Relaxed structures: LiCa3SbO6

In LiCa3SbO6, one Sb atom in 4 was replaced by Ge or Sn. All runs used one cell of 44 atoms, in which the atoms and the lattice relaxed.

LiCa3SbO6 (R-3c), relaxed in HSE06:
{"group": "R-3c", "cell": {"a": 9.402, "c": 10.82}, "sites": [["Ca", "18e", 0, 0.3437, 0.75], ["Li", "6a", 0, 0, 0.25], ["O", "36f", 0.0346, 0.1862, 0.8949], ["Sb", "6b", 0, 0, 0]]}

Ge substituting for Sb in LiCa3SbO6 (R-3c), 1 in 4, spin-polarized, relaxed in r2SCAN:
{"group": "R-3", "cell": {"a": 9.319, "c": 21.539}, "sites": [["Ca", "18f", 0.0016, 0.654, 0.8758], ["Ca", "18f", 0.0081, 0.3551, 0.6249], ["Ge", "3a", 0, 0, 0], ["Li", "6c", 0, 0, 0.1199], ["Li", "6c", 0, 0, 0.3747], ["O", "18f", 0.0179, 0.1737, 0.0515], ["O", "18f", 0.0301, 0.8437, 0.8028], ["O", "18f", 0.031, 0.8449, 0.3031], ["O", "18f", 0.0391, 0.1896, 0.5532], ["Sb", "3b", 0, 0, 0.5], ["Sb", "6c", 0, 0, 0.2498]]}

Ge substituting for Sb in LiCa3SbO6 (R-3c), 1 in 4, spin-polarized, relaxed in PBEsol:
{"group": "R-3", "cell": {"a": 9.29, "c": 21.5}, "sites": [["Ca", "18f", 0.0015, 0.6545, 0.8759], ["Ca", "18f", 0.0084, 0.3551, 0.625], ["Ge", "3a", 0, 0, 0], ["Li", "6c", 0, 0, 0.1197], ["Li", "6c", 0, 0, 0.3746], ["O", "18f", 0.0188, 0.1754, 0.0517], ["O", "18f", 0.0313, 0.843, 0.803], ["O", "18f", 0.0322, 0.8444, 0.3034], ["O", "18f", 0.0398, 0.1911, 0.5534], ["Sb", "3b", 0, 0, 0.5], ["Sb", "6c", 0, 0, 0.2498]]}

Ge substituting for Sb in LiCa3SbO6 (R-3c), 1 in 4, spin-polarized, relaxed in HSE06:
{"group": "R-3", "cell": {"a": 9.346, "c": 21.529}, "sites": [["Ca", "18f", 0.0023, 0.6565, 0.8753], ["Ca", "18f", 0.0039, 0.3493, 0.6256], ["Ge", "3a", 0, 0, 0], ["Li", "6c", 0, 0, 0.1184], ["Li", "6c", 0, 0, 0.3744], ["O", "18f", 0.0217, 0.1742, 0.051], ["O", "18f", 0.032, 0.845, 0.8024], ["O", "18f", 0.0332, 0.8471, 0.3028], ["O", "18f", 0.0419, 0.1898, 0.553], ["Sb", "3b", 0, 0, 0.5], ["Sb", "6c", 0, 0, 0.2495]]}

Sn substituting for Sb in LiCa3SbO6 (R-3c), 1 in 4, spin-polarized, relaxed in r2SCAN:
{"group": "R-3", "cell": {"a": 9.404, "c": 21.689}, "sites": [["Ca", "18f", 0.0005, 0.347, 0.1253], ["Ca", "18f", 0.0012, 0.347, 0.6256], ["Li", "6c", 0, 0, 0.1237], ["Li", "6c", 0, 0, 0.3748], ["O", "18f", 0.0243, 0.1822, 0.5527], ["O", "18f", 0.0339, 0.8481, 0.3029], ["O", "18f", 0.0346, 0.8478, 0.8025], ["O", "18f", 0.0367, 0.1936, 0.0542], ["Sb", "3b", 0, 0, 0.5], ["Sb", "6c", 0, 0, 0.2498], ["Sn", "3a", 0, 0, 0]]}

Sn substituting for Sb in LiCa3SbO6 (R-3c), 1 in 4, spin-polarized, relaxed in PBEsol:
{"group": "R-3", "cell": {"a": 9.374, "c": 21.647}, "sites": [["Ca", "18f", 0.0009, 0.3467, 0.1251], ["Ca", "18f", 0.0018, 0.3474, 0.6256], ["Li", "6c", 0, 0, 0.1235], ["Li", "6c", 0, 0, 0.3748], ["O", "18f", 0.0239, 0.1833, 0.5529], ["O", "18f", 0.0348, 0.8475, 0.3031], ["O", "18f", 0.036, 0.8474, 0.8028], ["O", "18f", 0.0379, 0.1953, 0.0543], ["Sb", "3b", 0, 0, 0.5], ["Sb", "6c", 0, 0, 0.2498], ["Sn", "3a", 0, 0, 0]]}

Sn substituting for Sb in LiCa3SbO6 (R-3c), 1 in 4, spin-polarized, relaxed in HSE06:
{"group": "R-3", "cell": {"a": 9.428, "c": 21.69}, "sites": [["Ca", "18f", 0.0008, 0.6549, 0.8739], ["Ca", "18f", 0.002, 0.6588, 0.3743], ["Li", "6c", 0, 0, 0.1243], ["Li", "6c", 0, 0, 0.3748], ["O", "18f", 0.0322, 0.1849, 0.5524], ["O", "18f", 0.035, 0.1914, 0.0538], ["O", "18f", 0.0353, 0.8489, 0.8021], ["O", "18f", 0.0363, 0.8503, 0.3027], ["Sb", "3b", 0, 0, 0.5], ["Sb", "6c", 0, 0, 0.2499], ["Sn", "3a", 0, 0, 0]]}
